Relaxed surfaces of KNb4N16Si8 (P-6m2)

Miller indices refer to the conventional cell with roughly a = 5.9 Å, c = 11.7 Å. A slab's termination, or an adsorbate's site, needn't be the most stable one. Unless it was free, the lattice is the bulk crystal's, which may come from another functional.

A (0001) slab (2 K, 32 N, 8 Nb and 16 Si atoms), relaxed in r2SCAN:
58
Lattice="5.8973 0 0 0 10.2093 0 0 0 27.6761" pbc="T T F"
K 2.949 5.105 8.073
N 1.475 0.856 10.317
N 4.422 0.856 10.317
N 0 3.413 10.328
N 2.949 3.422 10.32
N 1.485 5.948 10.31
N 4.413 5.948 10.31
N 0 8.503 10.311
N 2.949 8.498 10.311
Si 2.949 1.692 10.848
Si 1.475 9.361 10.833
Si 4.422 9.361 10.833
Si 0 1.696 10.854
Si 1.463 4.25 10.9
Si 4.434 4.25 10.9
Si 0 6.815 10.852
Si 2.949 6.825 10.894
N 1.485 9.358 12.544
N 4.412 9.358 12.544
N 0 1.711 12.565
N 2.949 1.706 12.56
N 1.467 4.262 12.589
N 4.43 4.262 12.589
N 0 6.786 12.558
N 2.949 6.797 12.585
Nb 1.489 2.559 13.844
Nb 4.408 2.559 13.844
Nb 1.459 7.664 13.832
Nb 4.438 7.664 13.832
Nb 0 10.183 13.809
Nb 2.949 10.205 13.813
Nb 0 5.101 13.862
Nb 2.949 5.078 13.867
N 0 1.692 15.091
N 2.949 1.681 15.117
N 1.464 4.254 15.132
N 4.434 4.254 15.132
N 0 6.811 15.116
N 2.949 6.816 15.111
N 1.481 9.367 15.086
N 4.416 9.367 15.086
Si 0 1.72 16.782
Si 2.949 1.71 16.824
Si 1.474 4.256 16.843
Si 4.424 4.256 16.843
Si 0 6.797 16.828
Si 2.949 6.8 16.822
Si 1.486 9.354 16.776
Si 4.412 9.354 16.776
N 2.949 8.518 17.348
N 1.464 0.843 17.366
N 4.433 0.843 17.366
N 0 3.393 17.365
N 2.949 3.398 17.364
N 1.474 5.96 17.36
N 4.423 5.96 17.36
N 0 8.526 17.356
K 0 10.208 19.603

A (0001) slab (2 K, 32 N, 8 Nb and 16 Si atoms, net moment 0.6 μB), relaxed in r2SCAN with the first 24 atoms held:
58
Lattice="5.8973 0 0 0 10.2093 0 0 0 25.1459" pbc="T T F"
Nb 1.49 2.558 11.308
Nb 4.408 2.558 11.308
Nb 0 5.101 11.308
Nb 2.949 5.078 11.308
Nb 1.459 7.663 11.308
Nb 4.438 7.663 11.308
Nb 0 10.183 11.308
Nb 2.949 10.206 11.308
N 0 1.701 12.569
N 2.949 1.694 12.591
N 1.466 4.258 12.577
N 4.431 4.258 12.577
N 0 6.798 12.591
N 2.949 6.805 12.569
N 1.482 9.363 12.577
N 4.415 9.363 12.577
Si 0 1.708 14.269
Si 2.949 1.701 14.303
Si 1.468 4.252 14.276
Si 4.43 4.252 14.276
Si 0 6.806 14.303
Si 2.949 6.813 14.269
Si 1.481 9.357 14.276
Si 4.416 9.357 14.276
N 1.474 0.85 7.835
N 4.423 0.85 7.835
N 0 3.401 7.833
N 2.949 3.402 7.836
N 1.474 5.954 7.835
N 4.423 5.954 7.835
N 0 8.507 7.836
N 2.949 8.506 7.833
Si 0 1.701 8.321
Si 2.949 1.7 8.313
Si 1.473 4.253 8.313
Si 4.424 4.253 8.313
Si 0 6.804 8.313
Si 2.949 6.805 8.321
Si 1.476 9.357 8.313
Si 4.422 9.357 8.313
N 0 1.699 10.059
N 2.949 1.695 10.053
N 1.468 4.255 10.051
N 4.43 4.255 10.051
N 0 6.799 10.053
N 2.949 6.803 10.059
N 1.481 9.36 10.051
N 4.416 9.36 10.051
N 0 3.403 14.843
N 2.949 8.508 14.843
N 1.465 0.846 14.862
N 4.432 0.846 14.862
N 2.949 3.414 14.86
N 1.484 5.951 14.862
N 4.414 5.951 14.862
N 0 8.519 14.86
K 0 0.01 17.193
K 2.949 5.113 17.192
